Relaxed crystal structures

Cd2Al2O5 (R3m), relaxed in r2SCAN:
{"group": "R3m", "cell": {"a": 3.16, "c": 36.401}, "sites": [["Cd", "3a", 0, 0, 0], ["Cd", "3a", 0, 0, 0.1633], ["Al", "3a", 0, 0, 0.415], ["Al", "3a", 0, 0, 0.5817], ["O", "3a", 0, 0, 0.0817], ["O", "3a", 0, 0, 0.2238], ["O", "3a", 0, 0, 0.363], ["O", "3a", 0, 0, 0.4671], ["O", "3a", 0, 0, 0.9395]]}

Cd2Ga2O5 (R3m), relaxed in r2SCAN:
{"group": "R3m", "cell": {"a": 3.278, "c": 36.414}, "sites": [["Cd", "3a", 0, 0, 0], ["Cd", "3a", 0, 0, 0.1619], ["Ga", "3a", 0, 0, 0.4143], ["Ga", "3a", 0, 0, 0.5809], ["O", "3a", 0, 0, 0.081], ["O", "3a", 0, 0, 0.2223], ["O", "3a", 0, 0, 0.3602], ["O", "3a", 0, 0, 0.4684], ["O", "3a", 0, 0, 0.9396]]}

Zn2Al2O5 (R3m), relaxed in r2SCAN:
{"group": "R3m", "cell": {"a": 3.078, "c": 33.47}, "sites": [["Zn", "3a", 0, 0, 0], ["Zn", "3a", 0, 0, 0.1607], ["Al", "3a", 0, 0, 0.4137], ["Al", "3a", 0, 0, 0.5803], ["O", "3a", 0, 0, 0.0804], ["O", "3a", 0, 0, 0.2197], ["O", "3a", 0, 0, 0.3564], ["O", "3a", 0, 0, 0.4711], ["O", "3a", 0, 0, 0.9411]]}

Cd2In2O5 (R3m), relaxed in r2SCAN:
{"group": "R3m", "cell": {"a": 3.542, "c": 36.477}, "sites": [["Cd", "3a", 0, 0, 0], ["Cd", "3a", 0, 0, 0.1593], ["In", "3a", 0, 0, 0.4131], ["In", "3a", 0, 0, 0.5795], ["O", "3a", 0, 0, 0.0799], ["O", "3a", 0, 0, 0.2195], ["O", "3a", 0, 0, 0.3542], ["O", "3a", 0, 0, 0.4721], ["O", "3a", 0, 0, 0.9398]]}

Mg2Ga2O5 (R3m), relaxed in r2SCAN:
{"group": "R3m", "cell": {"a": 3.21, "c": 32.933}, "sites": [["Mg", "3a", 0, 0, 0], ["Mg", "3a", 0, 0, 0.1556], ["Ga", "3a", 0, 0, 0.4112], ["Ga", "3a", 0, 0, 0.5777], ["O", "3a", 0, 0, 0.078], ["O", "3a", 0, 0, 0.2155], ["O", "3a", 0, 0, 0.3514], ["O", "3a", 0, 0, 0.4712], ["O", "3a", 0, 0, 0.9402]]}
